Relaxed crystal structures

AgV2O5 (C2/m), relaxed in r2SCAN:
{"group": "C2/m", "cell": {"a": 11.724, "b": 3.653, "c": 8.789, "beta": 92.66}, "sites": [["Ag", "4i", 0.6217, 0, 0.0115], ["V", "4i", 0.2247, 0, 0.3389], ["V", "4i", 0.9294, 0, 0.3355], ["O", "4i", 0.3928, 0, 0.3608], ["O", "4i", 0.0744, 0, 0.3963], ["O", "4i", 0.7598, 0, 0.3858], ["O", "4i", 0.9327, 0, 0.1475], ["O", "4i", 0.2032, 0, 0.1514]]}

Li4AgO3 (P-4m2), relaxed in r2SCAN:
{"group": "P-4m2", "cell": {"a": 3.251, "c": 14.614}, "sites": [["O", "1a", 0, 0, 0], ["Ag", "2g", 0, 0.5, 0.0953], ["O", "2e", 0, 0, 0.1944], ["Li", "2g", 0, 0.5, 0.2729], ["Li", "2g", 0, 0.5, 0.7434], ["O", "2f", 0.5, 0.5, 0.3436], ["Li", "2g", 0, 0.5, 0.4259], ["Li", "2g", 0, 0.5, 0.5824], ["O", "1d", 0, 0, 0.5]]}

Ag3ReO5 (R-3), relaxed in r2SCAN:
{"group": "R-3", "cell": {"a": 5.505, "c": 34.945}, "sites": [["Ag", "18f", 0.3323, 0.0496, 0.0356], ["O", "6c", 0, 0, 0.3458], ["Re", "6c", 0, 0, 0.1123], ["O", "6c", 0, 0, 0.1609], ["O", "18f", 0.3214, 0.2643, 0.0945]]}

Ag2O (P-3m1), no spin, relaxed in r2SCAN:
{"group": "P-3m1", "cell": {"a": 3.179, "c": 4.871}, "sites": [["O", "1a", 0, 0, 0], ["Ag", "2d", "1/3", "2/3", 0.2887]]}

AgMo2O6 (Pmmn), relaxed in r2SCAN:
{"group": "Pmmn", "origin": 2, "cell": {"a": 3.702, "b": 3.743, "c": 18.378}, "sites": [["Ag", "2a", 0.25, 0.25, 0.0336], ["Mo", "2a", 0.25, 0.25, 0.6227], ["Mo", "2b", 0.25, 0.75, 0.2162], ["O", "2a", 0.25, 0.25, 0.226], ["O", "2a", 0.25, 0.25, 0.5324], ["O", "2a", 0.25, 0.25, 0.7586], ["O", "2b", 0.25, 0.75, 0.1219], ["O", "2b", 0.25, 0.75, 0.3441], ["O", "2b", 0.25, 0.75, 0.6389]]}

AgPt2O4 (R-3m), relaxed in r2SCAN:
{"group": "R-3m", "cell": {"a": 3.126, "c": 63.782}, "sites": [["Ag", "6c", 0, 0, 0.6832], ["O", "6c", 0, 0, 0.0506], ["Pt", "6c", 0, 0, 0.3996], ["O", "6c", 0, 0, 0.7478], ["O", "6c", 0, 0, 0.1186], ["Pt", "6c", 0, 0, 0.4666], ["O", "6c", 0, 0, 0.8145]]}

Li10Cu2O7 (I-4m2), relaxed in r2SCAN:
{"group": "I-4m2", "cell": {"a": 3.147, "c": 32.787}, "sites": [["O", "2a", 0, 0, 0], ["Cu", "4f", 0, 0.5, 0.0372], ["O", "4e", 0, 0, 0.0767], ["Li", "4f", 0, 0.5, 0.1125], ["Li", "4f", 0, 0.5, 0.8935], ["O", "4e", 0, 0, 0.3552], ["Li", "4f", 0, 0.5, 0.1807], ["Li", "4f", 0, 0.5, 0.8211], ["O", "4e", 0, 0, 0.2149], ["Li", "2c", 0, 0.5, 0.25], ["Li", "2d", 0, 0.5, 0.75]]}
